Relaxed point defects in AlN (Pm-3n)

Each is one defect in a periodic cell, named by the atoms that it adds and removes. Nearby atoms may have rearranged, and its site needn't be the most stable one. Unless it was free, the lattice is the bulk crystal's, which may come from another functional.

N in place of one Al atom (Al47N49, charge +1, atomic moments summing to 0.7 μB), loosely relaxed in r2SCAN:
96
Lattice="10.6579 0 0 0 10.6579 0 0 0 10.6579" pbc="T T T"
Al 7.995 1.329 0.002
N 3.99 2.645 0.011
N 6.661 2.659 0.003
N 9.334 2.651 0.017
Al 7.995 3.994 0.004
Al 7.993 6.66 0.004
N 3.986 8.015 0.011
N 6.66 7.996 0.003
N 9.332 8.001 0.014
Al 2.613 9.299 0
Al 7.995 9.325 0.002
Al 0.046 2.666 1.303
Al 5.328 2.661 1.334
N 2.665 5.328 1.332
N 7.995 5.327 1.333
Al 0.039 7.984 1.305
Al 5.325 7.996 1.333
N 8.02 10.657 1.343
N 2.509 0.004 1.399
N 1.332 0.001 2.662
Al 3.96 0.002 2.666
Al 6.659 -0.001 2.663
N 0.152 1.264 2.659
N 5.299 1.32 2.663
N 5.331 3.991 2.664
N 10.65 3.967 2.663
Al 1.34 5.325 2.664
Al 4.003 5.328 2.664
Al 6.66 5.328 2.664
Al 9.315 5.324 2.664
N 5.332 6.666 2.664
N 10.65 6.678 2.664
N 5.297 9.338 2.662
N 0.126 9.378 2.658
Al 9.36 10.654 2.661
N 2.533 0.006 3.941
N 8.022 0 3.981
Al 0.049 2.663 4.022
Al 5.327 2.66 3.996
N 2.665 5.327 3.996
N 7.996 5.327 3.995
Al 0.043 7.987 4.02
Al 5.326 7.997 3.994
Al 7.996 1.329 5.324
Al 2.624 1.358 5.337
N 3.991 2.646 5.32
N 9.336 2.65 5.308
N 6.663 2.659 5.325
Al 2.68 4.005 5.336
Al 7.997 3.993 5.323
Al 2.679 6.654 5.334
Al 7.995 6.661 5.323
N 3.99 8.013 5.318
N 6.662 7.997 5.323
N 9.334 8.003 5.31
Al 2.622 9.302 5.333
Al 7.997 9.327 5.323
N 1.335 2.69 5.355
N 1.333 7.968 5.352
N 2.672 -0.001 6.642
Al 5.331 2.659 6.661
Al 10.646 2.67 6.668
N 2.674 5.33 6.662
N 7.995 5.327 6.656
Al 5.329 7.998 6.659
Al 10.645 7.985 6.667
N 7.992 10.656 6.655
Al 4.009 -0.001 7.996
N 0 1.332 7.993
N 5.329 1.33 7.994
N 5.331 3.993 7.993
N 10.653 3.999 7.992
Al 1.334 5.328 7.991
Al 4.005 5.329 7.992
Al 6.663 5.328 7.993
Al 9.321 5.328 7.992
N 5.331 6.664 7.993
N 10.653 6.656 7.991
N 0 9.323 7.992
N 5.328 9.326 7.993
Al 1.324 10.656 7.996
Al 6.663 10.657 7.992
Al 9.321 10.656 7.992
Al 5.329 2.659 9.326
Al 10.644 2.671 9.316
N 2.674 5.33 9.322
N 7.996 5.327 9.328
Al 5.327 7.999 9.326
Al 10.644 7.984 9.316
N 7.992 10.656 9.329
N 2.671 -0.001 9.354
N 1.333 2.693 10.629
Al 2.681 4.006 10.649
N 1.329 7.963 10.632
Al 2.618 1.36 10.655
Al 2.678 6.652 10.651

N in place of one Al atom (Al47N49, charge -1, atomic moments summing to 0.7 μB), loosely relaxed in r2SCAN:
96
Lattice="10.6579 0 0 0 10.6579 0 0 0 10.6579" pbc="T T T"
Al 2.654 1.33 0.045
Al 8 1.34 0.001
N 1.327 2.675 0.017
Al 2.671 3.983 0.004
Al 2.694 9.295 -0.001
Al 8.01 9.33 0
Al 0.059 7.882 1.176
N 7.894 0 1.309
Al 5.336 2.654 1.327
Al 10.602 2.719 1.337
N 2.722 5.346 1.317
N 8.042 5.341 1.32
Al 5.359 7.991 1.323
N 2.85 10.619 1.271
N 10.494 9.525 2.007
Al 9.23 0.185 2.657
N 5.327 1.342 2.655
N 10.242 1.592 2.657
N 5.369 3.999 2.656
N 0.089 4.118 2.655
Al 4.049 5.332 2.655
Al 6.709 5.323 2.657
Al 1.407 5.385 2.656
Al 9.378 5.368 2.655
N 5.381 6.653 2.656
N 0.068 6.765 2.657
N 5.344 9.295 2.656
Al 4.015 10.639 2.656
Al 6.616 10.651 2.656
N 10.485 9.523 3.3
N 7.893 0.001 4.004
Al 5.336 2.653 3.984
Al 10.602 2.72 3.975
N 2.723 5.349 3.994
N 8.043 5.341 3.992
Al 5.358 7.991 3.989
N 2.853 10.621 4.045
Al 0.057 7.883 4.138
Al 2.655 1.332 5.271
Al 8.001 1.339 5.313
N 1.328 2.677 5.295
N 4.002 2.668 5.32
N 6.664 2.675 5.318
Al 2.671 3.986 5.308
Al 8.001 3.997 5.33
Al 7.999 6.651 5.344
N 4.033 7.964 5.33
N 6.687 7.985 5.328
Al 2.695 9.297 5.316
Al 8.01 9.331 5.313
N 9.32 2.693 5.386
Al 2.725 6.636 5.358
N 1.379 7.933 5.416
N 9.337 7.955 5.385
Al 0.022 2.661 6.65
Al 5.335 2.658 6.646
N 2.685 10.654 6.648
N 8.03 0 6.656
N 2.683 5.298 6.659
N 7.989 5.322 6.661
Al 0.016 7.98 6.696
Al 5.356 7.986 6.654
Al 1.356 -0.001 7.985
Al 9.354 0.01 7.986
N 0.037 1.33 7.985
N 5.352 1.326 7.984
N 0.021 3.988 7.985
N 5.34 3.984 7.985
Al 1.347 5.309 7.984
Al 4.01 5.304 7.986
Al 6.663 5.317 7.984
Al 9.333 5.304 7.984
N 0.007 6.636 7.985
N 5.335 6.65 7.984
N 0.021 9.327 7.986
N 5.358 9.319 7.985
Al 4.019 10.654 7.987
Al 6.693 10.656 7.986
N 8.03 0 9.316
Al 0.02 2.661 9.321
Al 5.333 2.657 9.322
N 2.682 5.296 9.311
N 7.989 5.323 9.307
Al 0.017 7.979 9.276
Al 5.355 7.985 9.316
N 2.683 10.652 9.324
N 9.318 2.694 10.585
Al 8 3.998 10.638
Al 2.725 6.634 10.613
Al 7.999 6.65 10.626
N 1.38 7.93 10.555
N 4.033 7.962 10.641
N 6.687 7.985 10.641
N 9.338 7.954 10.587
N 4.002 2.666 10.65
N 6.663 2.677 10.65

N in place of one Al atom (Al47N49, charge -5, atomic moments summing to 0.7 μB), loosely relaxed in r2SCAN:
96
Lattice="10.6579 0 0 0 10.6579 0 0 0 10.6579" pbc="T T T"
N 6.615 2.639 0.009
Al 2.643 6.671 0.009
N 4.008 7.907 0.007
Al 2.691 9.33 0.025
Al 7.976 9.299 0.005
N 3.97 2.775 0.085
N 1.303 7.957 0.055
Al 2.569 1.655 0.909
Al 10.488 2.689 1.228
N 3.049 10.615 1.188
N 8.005 5.292 1.331
N 2.701 5.355 1.317
Al 5.326 7.968 1.336
N 7.916 10.628 1.296
Al 5.308 2.656 1.385
Al 10.601 8.002 1.382
N 10.296 1.443 2.495
N 0.079 4.02 2.534
Al 9.306 0.005 2.645
N 2.457 2.469 2.639
Al 1.364 5.33 2.622
N 5.409 1.321 2.676
N 5.364 3.989 2.709
Al 4.004 5.274 2.663
Al 6.685 5.298 2.689
Al 9.38 5.268 2.683
N 0.033 6.62 2.702
N 5.34 6.623 2.67
N 10.271 9.183 2.687
N 5.412 9.266 2.664
Al 4.043 10.624 2.655
Al 6.674 10.636 2.673
Al 0.727 2.477 3.507
Al 5.263 2.617 4.009
N 2.67 5.341 3.991
N 8.02 5.287 4.011
Al 5.317 7.975 3.993
Al 10.596 8.007 3.989
N 7.948 10.632 4.019
N 3.05 10.62 4.11
Al 2.734 1.301 5.275
Al 7.98 1.314 5.335
N 1.334 2.612 5.297
N 6.603 2.631 5.335
Al 2.641 3.96 5.279
Al 7.983 6.619 5.334
Al 2.631 6.654 5.318
N 3.99 7.925 5.346
N 6.647 7.939 5.328
N 1.312 7.995 5.339
Al 2.69 9.343 5.308
Al 7.975 9.295 5.309
N 3.994 2.706 5.401
Al 7.989 3.925 5.362
N 9.295 7.935 5.38
N 9.213 2.624 5.553
N 2.58 0.027 6.641
Al 10.651 2.601 6.585
N 2.638 5.303 6.641
Al 5.309 2.628 6.691
N 7.95 5.312 6.674
Al 5.317 7.952 6.654
Al 10.634 7.966 6.668
N 7.93 10.6 6.665
N 0.016 3.967 7.947
N 5.259 1.287 8.033
N 10.643 1.28 7.971
N 5.301 3.964 8.036
Al 1.315 5.3 7.973
Al 3.964 5.299 7.981
Al 6.634 5.292 8.002
Al 9.319 5.277 7.977
N 5.306 6.62 7.987
N 10.65 6.628 8.004
N 5.323 9.275 7.973
N 10.551 9.277 7.983
Al 1.291 10.568 7.982
Al 3.896 10.567 8
Al 6.609 10.627 7.992
Al 9.28 10.645 7.972
N 2.575 10.24 9.172
Al 0.026 2.621 9.264
N 7.972 5.308 9.317
N 2.633 5.353 9.302
Al 0.012 7.983 9.346
Al 5.293 7.962 9.326
N 7.951 10.63 9.311
Al 5.225 2.618 9.383
N 9.249 2.657 10.48
N 1.268 2.744 10.641
Al 2.625 4.033 10.637
Al 7.943 3.964 10.628
N 6.652 7.946 10.638
N 9.303 7.953 10.623
Al 7.948 1.301 10.651
Al 7.994 6.633 10.654

Al in place of one N atom (Al49N47, charge +2), loosely relaxed in r2SCAN:
96
Lattice="10.6579 0 0 0 10.6579 0 0 0 10.6579" pbc="T T T"
Al 7.962 1.368 0.001
N 3.932 2.672 -0.001
N 6.646 2.701 0
N 9.364 2.702 -0.001
Al 7.982 4.048 0
Al 2.713 4.069 0
Al 2.674 6.678 0
Al 7.993 6.684 0
N 1.327 8.016 0.001
N 4.009 7.986 0
N 6.66 8.002 0.001
N 9.342 8.055 0
Al 2.715 9.313 0
Al 7.939 9.339 0.001
N 8.018 0.029 1.327
Al 5.319 2.688 1.35
N 2.659 5.348 1.337
N 8.005 5.359 1.334
Al 5.335 7.999 1.341
N 2.672 10.649 1.339
Al 10.614 2.673 1.388
Al 0.007 7.952 1.357
N 0.007 9.339 2.643
Al 1.357 0.005 2.706
Al 4.02 0.012 2.681
Al 6.662 0.02 2.674
Al 9.319 0.009 2.71
N 0.012 1.336 2.688
N 5.335 1.351 2.658
N 0.009 4.008 2.667
N 5.328 4.017 2.66
Al 1.343 5.34 2.688
Al 6.665 5.349 2.671
Al 9.322 5.344 2.676
Al 4.006 5.352 2.681
N 0.007 6.662 2.685
N 5.333 6.677 2.667
N 5.344 9.34 2.659
N 2.688 0.015 4.003
N 7.989 0.015 4.002
Al 0.017 2.686 4.018
Al 5.339 2.687 4
N 2.673 5.348 4
N 7.999 5.34 3.998
Al 0.008 8.001 4.009
Al 5.341 8.007 4
Al 2.689 1.355 5.329
Al 7.994 1.354 5.329
N 1.35 2.68 5.33
N 4.01 2.686 5.329
N 6.67 2.681 5.329
N 9.335 2.679 5.33
Al 2.681 4.015 5.329
Al 7.997 4.012 5.329
Al 2.678 6.684 5.329
Al 7.999 6.675 5.329
N 1.341 8.019 5.329
N 4.01 8.011 5.329
N 6.67 8.006 5.329
N 9.333 8.017 5.33
Al 2.686 9.336 5.328
Al 7.989 9.335 5.329
Al 0.017 2.688 6.641
Al 0.008 8.001 6.65
N 2.69 0.015 6.654
N 7.989 0.015 6.656
Al 5.339 2.687 6.658
N 2.673 5.348 6.657
N 7.998 5.34 6.66
Al 5.341 8.006 6.658
Al 1.359 0.004 7.95
Al 9.32 0.009 7.945
Al 4.022 0.01 7.976
Al 6.663 0.019 7.986
N 0.014 1.335 7.97
N 5.336 1.351 8
N 0.01 4.01 7.991
N 5.328 4.017 7.997
Al 1.343 5.341 7.97
Al 6.664 5.349 7.987
Al 9.322 5.344 7.982
Al 4.006 5.352 7.977
N 0.007 6.662 7.973
N 5.333 6.677 7.991
N 0.007 9.339 8.018
N 5.346 9.339 7.999
N 8.024 0.029 9.332
Al 5.319 2.689 9.307
Al 10.617 2.674 9.27
N 2.659 5.349 9.321
N 8.005 5.359 9.324
Al 0.007 7.949 9.304
Al 5.336 7.998 9.318
N 2.673 10.647 9.317
Al 10.595 10.496 10.643
Al 2.69 1.285 10.656

Al in place of one N atom (Al49N47, charge +4), loosely relaxed in r2SCAN:
96
Lattice="10.6579 0 0 0 10.6579 0 0 0 10.6579" pbc="T T T"
Al 2.856 1.128 0.006
Al 7.934 1.416 0.009
N 3.905 2.635 0.002
N 6.634 2.735 0.002
Al 2.976 4.189 0.004
Al 2.664 6.681 0.005
Al 8.002 6.732 -0.001
N 1.306 7.947 0.01
N 3.989 7.977 0.002
N 6.616 7.965 0.007
Al 2.661 9.267 0.007
Al 7.741 9.35 0.026
N 8.064 0.048 1.303
N 2.701 5.351 1.347
N 8.017 5.418 1.332
Al 5.337 2.681 1.384
Al 0.036 7.977 1.384
Al 5.291 7.979 1.36
N 2.707 10.597 1.354
Al 10.393 2.623 1.494
N -0.001 4.005 2.645
Al 1.361 0.01 2.688
Al 6.669 0.014 2.697
N 5.349 1.342 2.661
N 10.648 1.334 2.743
N 5.342 4.017 2.66
Al 1.351 5.335 2.683
Al 4.02 5.354 2.724
Al 6.671 5.369 2.684
Al 9.329 5.372 2.684
N 0.022 6.668 2.683
N 5.329 6.675 2.686
N 0.019 9.342 2.654
N 5.37 9.334 2.657
Al 4.031 10.645 2.707
Al 9.344 10.646 2.753
N 2.683 0.027 4.002
N 7.995 0.01 3.999
Al 0.038 2.701 4.037
Al 5.35 2.685 4.011
N 8.009 5.345 3.997
N 2.667 5.351 4.003
Al 0.023 8.003 4.025
Al 5.348 8.007 4.013
Al 2.703 1.359 5.33
Al 8.005 1.364 5.315
N 1.374 2.698 5.317
N 4.025 2.689 5.337
N 6.682 2.68 5.33
N 9.342 2.694 5.319
Al 2.701 4.022 5.327
Al 8.001 4.018 5.325
Al 2.681 6.691 5.336
Al 8.009 6.677 5.332
N 1.351 8.029 5.346
N 4.015 8.021 5.337
N 6.679 8 5.332
N 9.343 8.024 5.344
Al 7.986 9.324 5.32
Al 2.691 9.351 5.335
N 7.985 0.014 6.644
Al 0.041 2.709 6.594
N 2.701 0.03 6.667
Al 5.356 2.684 6.655
N 2.668 5.344 6.66
N 8.002 5.339 6.661
Al 0.022 8.001 6.655
Al 5.354 8.007 6.657
Al 9.357 0 7.835
N 0.006 1.332 7.879
Al 4.02 5.352 7.942
Al 1.385 0.018 7.979
Al 6.689 0.01 7.968
N 5.374 1.339 8.011
N 5.339 4.014 8.004
N 10.654 3.998 7.999
Al 1.352 5.323 7.975
Al 6.665 5.367 7.976
Al 9.322 5.363 7.97
N 0.022 6.655 7.977
N 5.326 6.675 7.981
N 5.392 9.335 8.016
Al 4.052 10.646 7.963
N 0.023 9.35 8.073
Al 10.397 2.612 9.147
Al 5.339 2.683 9.282
N 2.694 5.349 9.317
N 8.015 5.419 9.323
Al 0.048 7.923 9.296
Al 5.296 7.977 9.309
N 2.725 10.597 9.313
N 8.16 0.032 9.364
Al 10.005 10.249 10.478
N 9.343 2.76 10.648
Al 7.957 4.124 10.657
N 9.349 8.287 10.652

Al in place of one N atom (Al49N47, charge -2), loosely relaxed in r2SCAN:
96
Lattice="10.6579 0 0 0 10.6579 0 0 0 10.6579" pbc="T T T"
Al 10.617 0.725 0.004
Al 7.989 1.286 0
N 9.518 2.57 0
N 3.905 2.683 0.001
N 6.68 2.651 0
Al 8.103 3.939 -0.001
Al 8.025 6.619 0
Al 2.702 6.705 0.001
N 9.342 7.947 0.001
N 1.358 8.013 0.001
N 4.04 8.024 0
N 6.695 7.962 0
Al 2.694 9.338 0
Al 8.041 9.31 0.001
Al 5.267 2.665 1.323
N 8.033 5.279 1.333
N 2.698 5.43 1.338
Al 0.025 8.032 1.325
Al 5.355 7.999 1.33
N 2.699 10.609 1.344
N 7.922 10.632 1.348
Al 0.37 2.822 1.39
Al 1.332 0.028 2.646
Al 4.007 5.348 2.648
Al 6.676 5.309 2.647
Al 6.629 0.001 2.682
Al 9.312 0.009 2.655
N 5.307 1.336 2.673
N 10.63 1.345 2.7
N 5.328 3.998 2.659
Al 1.355 5.342 2.65
Al 9.345 5.342 2.69
N 0.009 6.683 2.652
N 5.37 6.662 2.663
N 5.322 9.318 2.683
N 10.651 9.336 2.698
Al 3.984 10.649 2.664
N 0.001 4.045 2.8
N 2.659 -0.001 4.002
N 7.97 0.002 4
Al 5.307 2.672 3.995
Al 10.628 2.66 4.016
N 2.687 5.329 3.998
N 7.981 5.344 3.999
Al 0.005 7.994 3.997
Al 5.335 7.987 3.997
Al 2.644 1.331 5.329
Al 7.973 1.335 5.329
N 1.317 2.653 5.328
N 3.98 2.665 5.329
N 6.642 2.678 5.33
N 9.291 2.66 5.328
Al 2.642 3.993 5.328
Al 7.985 4.005 5.329
Al 2.674 6.653 5.329
Al 7.987 6.668 5.329
N 1.337 7.981 5.33
N 4.001 7.991 5.329
N 6.663 7.999 5.328
N 9.325 7.992 5.33
Al 2.658 9.326 5.329
Al 7.995 9.33 5.329
Al 10.628 2.659 6.64
N 2.659 0 6.656
N 7.97 0.002 6.658
Al 5.306 2.672 6.664
N 2.687 5.329 6.658
N 7.979 5.343 6.659
Al 0.005 7.994 6.664
Al 5.335 7.988 6.66
N 0 4.045 7.853
Al 1.332 0.029 8.012
Al 6.63 0.001 7.977
Al 9.312 0.009 8.001
N 5.308 1.337 7.986
N 10.631 1.344 7.957
N 5.326 3.998 8
Al 1.355 5.342 8.007
Al 6.675 5.309 8.012
Al 9.345 5.341 7.968
Al 4.006 5.35 8.007
N 0.009 6.683 8.008
N 5.37 6.663 7.994
N 5.323 9.319 7.974
N 10.652 9.337 7.962
Al 3.985 10.649 7.994
Al 5.266 2.665 9.336
Al 0.375 2.821 9.264
N 8.033 5.279 9.325
N 2.7 5.436 9.317
Al 0.026 8.032 9.335
Al 5.354 7.999 9.327
N 2.7 10.607 9.313
N 7.925 10.632 9.31
Al 2.464 1.363 10.656
Al 2.447 4.028 10.652

Al in place of one N atom (Al49N47, charge +3, atomic moments summing to 0.4 μB), loosely relaxed in r2SCAN:
96
Lattice="10.6579 0 0 0 10.6579 0 0 0 10.6579" pbc="T T T"
Al 2.714 1.274 0.017
Al 8.01 1.407 0.031
N 3.957 2.659 0.008
N 6.68 2.714 0.01
Al 2.725 4.047 0.007
Al 8.02 4.066 0.002
Al 2.696 6.647 0.025
N 1.322 7.944 0.033
N 3.991 7.992 0.012
N 6.63 7.964 0.028
Al 2.67 9.308 0.023
Al 7.771 9.35 0.087
N 7.943 0.052 1.325
N 2.677 5.323 1.349
N 8.032 5.393 1.33
N 2.648 10.643 1.348
Al 5.334 2.688 1.363
Al 10.636 2.692 1.375
Al 0.033 8.013 1.408
Al 5.29 7.989 1.372
Al 1.325 0.022 2.69
Al 3.987 0.013 2.692
Al 6.626 0.035 2.7
Al 9.313 0.025 2.675
N 5.305 1.355 2.675
N 10.649 1.355 2.653
N 0.019 4.028 2.653
N 5.352 4.022 2.666
Al 4.016 5.342 2.695
Al 1.353 5.355 2.692
Al 6.676 5.366 2.675
Al 9.34 5.366 2.683
N 0.016 6.689 2.705
N 5.329 6.677 2.687
N 5.323 9.343 2.671
N 10.643 9.356 2.693
N 2.653 0.022 4.011
N 7.987 0.023 3.987
Al 0.016 2.693 3.991
Al 5.33 2.696 4.007
N 2.678 5.369 4.01
N 8.014 5.362 3.999
Al 0.007 8.029 4.042
Al 5.327 8.008 4.014
Al 2.688 1.362 5.329
Al 7.982 1.381 5.283
N 1.356 2.696 5.3
N 4.015 2.686 5.35
N 6.672 2.699 5.321
N 9.337 2.685 5.315
Al 2.694 4.022 5.323
Al 7.999 4.025 5.318
Al 8 6.684 5.341
N 6.668 8.009 5.33
Al 7.97 9.34 5.3
Al 2.688 9.353 5.341
Al 2.683 6.692 5.35
N 1.338 8.039 5.381
N 4.007 8.025 5.351
N 9.331 8.047 5.378
N 7.954 0.038 6.624
Al 0.034 2.711 6.604
N 2.711 0.025 6.675
Al 5.358 2.689 6.665
N 2.695 5.341 6.662
N 8.003 5.339 6.662
Al 0.004 7.998 6.676
Al 5.349 8.008 6.669
Al 9.341 0.088 7.761
N 0.046 1.334 7.916
N 0.03 6.634 7.945
Al 1.411 0.032 7.988
Al 4.051 0.011 8.002
Al 6.687 0.011 7.985
N 5.385 1.346 8.026
N 0.024 3.999 7.979
N 5.352 4.013 8.011
Al 1.376 5.304 7.963
Al 4.022 5.337 7.984
Al 9.331 5.318 7.963
Al 6.675 5.356 7.993
N 5.334 6.675 8
N 5.386 9.336 8.037
N 10.641 9.361 8.204
Al 0.004 2.667 9.259
Al 5.345 2.694 9.325
N 2.669 5.334 9.329
N 8.042 5.39 9.326
Al 0.085 7.772 9.333
Al 5.308 7.977 9.331
N 2.697 10.64 9.336
N 8.216 10.657 9.351
Al 10.01 10.009 10
N 9.401 2.709 10.635
N 9.356 8.219 10.633
Al 7.994 6.699 10.657

Al in place of one N atom (Al49N47, charge +1, atomic moments summing to 0.3 μB), loosely relaxed in r2SCAN:
96
Lattice="10.6579 0 0 0 10.6579 0 0 0 10.6579" pbc="T T T"
Al 0.121 0.296 0.003
Al 7.94 1.334 0
N 3.872 2.675 -0.001
N 6.619 2.681 0
N 9.356 2.669 0
Al 7.969 4.019 0
Al 2.593 4.076 0.001
Al 2.682 6.679 0
Al 7.997 6.659 0
N 1.347 8.002 0
N 4.027 7.982 0
N 6.68 8.002 0
N 9.333 7.975 0
Al 2.712 9.291 0
Al 8.014 9.328 0
N 7.984 0.017 1.336
Al 5.28 2.678 1.344
N 7.997 5.326 1.336
N 2.667 5.37 1.345
Al 0.006 8.006 1.332
Al 5.355 7.996 1.335
N 2.685 10.614 1.346
Al 0.021 2.753 1.351
N 0.029 1.352 2.634
Al 6.659 0.013 2.675
Al 9.323 0.009 2.675
N 5.319 1.341 2.661
N 0.01 4.026 2.696
N 5.319 4.006 2.661
Al 6.663 5.331 2.669
Al 1.339 5.366 2.679
Al 4.004 5.351 2.674
Al 9.325 5.357 2.671
N 0 6.682 2.665
N 5.343 6.669 2.668
N 0.005 9.343 2.686
N 5.347 9.328 2.67
Al 1.357 10.649 2.704
Al 4.018 10.647 2.684
N 2.686 0.007 4.006
N 7.999 0.016 3.999
Al 0.013 2.68 4.007
Al 5.331 2.678 3.998
N 2.671 5.341 4
N 7.997 5.336 3.998
Al 0.004 7.997 4.007
Al 5.343 7.996 4.001
Al 2.687 1.344 5.329
Al 7.994 1.346 5.329
N 1.344 2.664 5.328
N 4.004 2.679 5.329
N 6.666 2.675 5.329
N 9.335 2.668 5.328
Al 2.673 4.008 5.329
Al 7.998 4.006 5.329
Al 2.676 6.67 5.329
Al 7.996 6.67 5.329
N 1.342 8.001 5.329
N 4.009 7.998 5.329
N 6.672 8.004 5.329
N 9.33 8 5.329
Al 2.681 9.324 5.329
Al 8 9.333 5.329
Al 0.014 2.679 6.649
N 2.687 0.007 6.652
N 7.999 0.016 6.659
Al 5.331 2.677 6.66
N 2.67 5.34 6.659
N 7.997 5.335 6.66
Al 0.004 7.997 6.651
Al 5.343 7.995 6.657
Al 6.66 0.012 7.982
Al 9.324 0.008 7.982
N 5.32 1.341 7.996
N 0.029 1.35 8.019
N 0.011 4.024 7.962
N 5.319 4.006 7.997
Al 6.663 5.331 7.989
Al 1.339 5.365 7.98
Al 4.004 5.35 7.984
Al 9.325 5.356 7.987
N 0 6.681 7.993
N 5.343 6.669 7.99
N 0.006 9.342 7.972
N 5.348 9.327 7.987
Al 1.358 10.648 7.954
Al 4.02 10.646 7.974
N 7.986 0.017 9.322
Al 0.021 2.747 9.306
Al 5.28 2.678 9.313
N 7.997 5.326 9.322
N 2.667 5.37 9.314
Al 0.006 8.005 9.326
Al 5.355 7.996 9.322
N 2.688 10.612 9.311
Al 2.652 1.258 10.656

Al in place of one N atom (Al49N47, charge +5, atomic moments summing to 0.4 μB), relaxed in r2SCAN:
96
Lattice="10.6579 0 0 0 10.6579 0 0 0 10.6579" pbc="T T T"
Al 3.047 1.098 0.032
Al 7.978 1.365 0.024
N 3.957 2.658 0.01
N 6.689 2.71 0.009
Al 3.044 4.215 0.017
Al 2.678 6.685 0.025
N 1.306 7.942 0.036
N 3.985 7.996 0.012
N 6.619 7.955 0.031
Al 2.645 9.269 0.025
Al 7.749 9.341 0.101
N 7.941 0.051 1.331
N 8.033 5.397 1.332
Al 5.384 2.686 1.4
N 2.709 5.353 1.358
Al 0.021 8.017 1.408
Al 5.283 7.987 1.379
N 2.684 10.612 1.36
Al 10.333 2.697 1.532
Al 1.328 0.019 2.692
Al 6.625 0.022 2.713
N 10.625 1.35 2.674
N 5.307 1.351 2.676
N 5.355 4.025 2.665
N 10.653 4.039 2.669
Al 1.353 5.365 2.695
Al 4.027 5.359 2.738
Al 6.677 5.378 2.686
Al 9.331 5.407 2.7
N 0.024 6.696 2.7
N 5.333 6.679 2.696
N 5.328 9.338 2.681
N 10.654 9.357 2.688
Al 4.001 10.649 2.739
Al 9.304 10.648 2.692
N 2.643 0.027 4.015
N 7.986 0.018 3.987
Al 0.039 2.695 4.019
Al 5.334 2.696 4.018
N 2.668 5.365 4.012
N 8.011 5.372 4
Al 0.012 8.032 4.047
Al 5.328 8.007 4.023
Al 2.698 1.361 5.331
Al 7.983 1.38 5.278
N 1.377 2.699 5.291
N 6.677 2.701 5.324
N 9.341 2.689 5.302
Al 2.709 4.024 5.322
Al 8.001 4.03 5.314
Al 7.996 6.692 5.339
N 6.665 8.008 5.332
Al 7.961 9.335 5.296
Al 2.679 9.35 5.345
N 4.022 2.684 5.353
Al 2.677 6.695 5.352
N 1.336 8.037 5.384
N 4.002 8.026 5.354
N 9.331 8.051 5.381
N 7.937 0.034 6.616
Al 0.051 2.718 6.554
N 2.691 0.031 6.679
Al 5.362 2.688 6.661
N 2.687 5.334 6.664
N 8.002 5.346 6.655
Al 0.008 7.995 6.671
Al 5.349 8.008 6.665
Al 9.33 0.039 7.728
N 0.005 1.327 7.864
Al 4.035 5.353 7.948
Al 9.324 5.359 7.941
N 0.046 6.634 7.948
Al 1.404 0.034 7.997
N 5.384 1.338 8.028
N 5.357 4.017 8.014
N 10.656 4.003 7.953
Al 1.379 5.302 7.965
Al 6.678 5.369 7.98
N 5.339 6.677 7.995
N 5.384 9.334 8.031
Al 4.056 10.65 7.962
Al 6.684 10.655 7.976
N 10.64 9.369 8.233
Al 10.323 2.646 9.065
Al 5.389 2.691 9.291
N 2.7 5.351 9.326
N 8.047 5.395 9.318
Al 0.08 7.767 9.334
Al 5.302 7.978 9.327
N 2.724 10.621 9.334
N 8.226 10.649 9.35
Al 9.998 10.004 10.012
N 9.408 2.708 10.628
N 9.349 8.235 10.628
Al 7.981 4.106 10.655
Al 7.995 6.71 10.654

Al in place of one N atom (Al49N47, charge -1, atomic moments summing to 0.3 μB), loosely relaxed in r2SCAN:
96
Lattice="10.6579 0 0 0 10.6579 0 0 0 10.6579" pbc="T T T"
Al 10.622 0.652 0.003
Al 7.961 1.287 0
N 9.476 2.572 0
N 3.868 2.679 0
N 6.654 2.654 0
Al 8.058 3.953 0
Al 8.02 6.624 0
Al 2.695 6.696 0
N 1.355 8.007 0.001
N 4.036 8.009 0
N 6.692 7.966 0
N 9.339 7.95 0.001
Al 2.696 9.321 0
Al 8.035 9.31 0
Al 5.257 2.665 1.327
Al 0.263 2.838 1.35
N 8.025 5.281 1.333
N 2.689 5.411 1.344
Al 0.018 8.034 1.325
Al 5.357 7.996 1.331
N 2.701 10.606 1.347
N 7.926 10.638 1.345
Al 9.317 0.015 2.645
N 0.004 1.358 2.645
Al 1.342 0.007 2.658
Al 6.636 0.003 2.684
N 5.307 1.336 2.671
N 5.324 3.998 2.656
Al 4.009 5.35 2.657
Al 6.674 5.311 2.652
Al 9.342 5.348 2.683
Al 1.351 5.367 2.664
N 0.004 6.689 2.655
N 5.366 6.662 2.665
N 5.33 9.319 2.682
N 10.653 9.342 2.703
Al 3.995 10.644 2.671
N 0.014 4.045 2.772
N 2.666 -0.001 4.003
N 7.988 0.011 3.997
Al 5.317 2.673 3.994
Al 10.648 2.662 4.006
N 2.685 5.334 4
N 7.99 5.339 3.998
Al 0.003 7.997 4.002
Al 5.34 7.988 3.998
Al 2.662 1.331 5.329
Al 7.982 1.338 5.329
N 1.33 2.651 5.328
N 3.991 2.668 5.329
N 6.652 2.677 5.329
N 9.311 2.658 5.328
Al 2.655 3.997 5.328
Al 7.994 4.004 5.329
Al 2.677 6.66 5.329
Al 7.991 6.668 5.33
N 1.339 7.985 5.33
N 4.006 7.992 5.329
N 6.669 8.002 5.328
N 9.326 7.994 5.33
Al 2.665 9.323 5.329
Al 8.001 9.334 5.329
Al 10.648 2.662 6.649
N 2.666 -0.001 6.655
N 7.988 0.011 6.661
Al 5.317 2.673 6.664
N 2.685 5.333 6.657
N 7.989 5.339 6.661
Al 0.003 7.997 6.658
Al 5.341 7.988 6.659
N 0.014 4.044 7.885
Al 1.342 0.008 8
Al 6.637 0.003 7.974
Al 9.318 0.014 8.011
N 5.308 1.336 7.988
N 0.004 1.357 8.01
N 5.322 3.998 8.002
Al 6.674 5.311 8.006
Al 9.343 5.347 7.976
Al 1.351 5.366 7.994
Al 4.008 5.351 8.001
N 0.004 6.689 8.004
N 5.366 6.662 7.992
N 5.331 9.318 7.976
N 10.653 9.341 7.956
Al 3.996 10.643 7.986
Al 5.257 2.665 9.33
Al 0.265 2.835 9.307
N 8.026 5.281 9.325
N 2.69 5.413 9.314
Al 0.018 8.034 9.334
Al 5.357 7.996 9.326
N 2.702 10.605 9.31
N 7.929 10.638 9.313
Al 2.504 1.307 10.656
Al 2.468 4.056 10.656
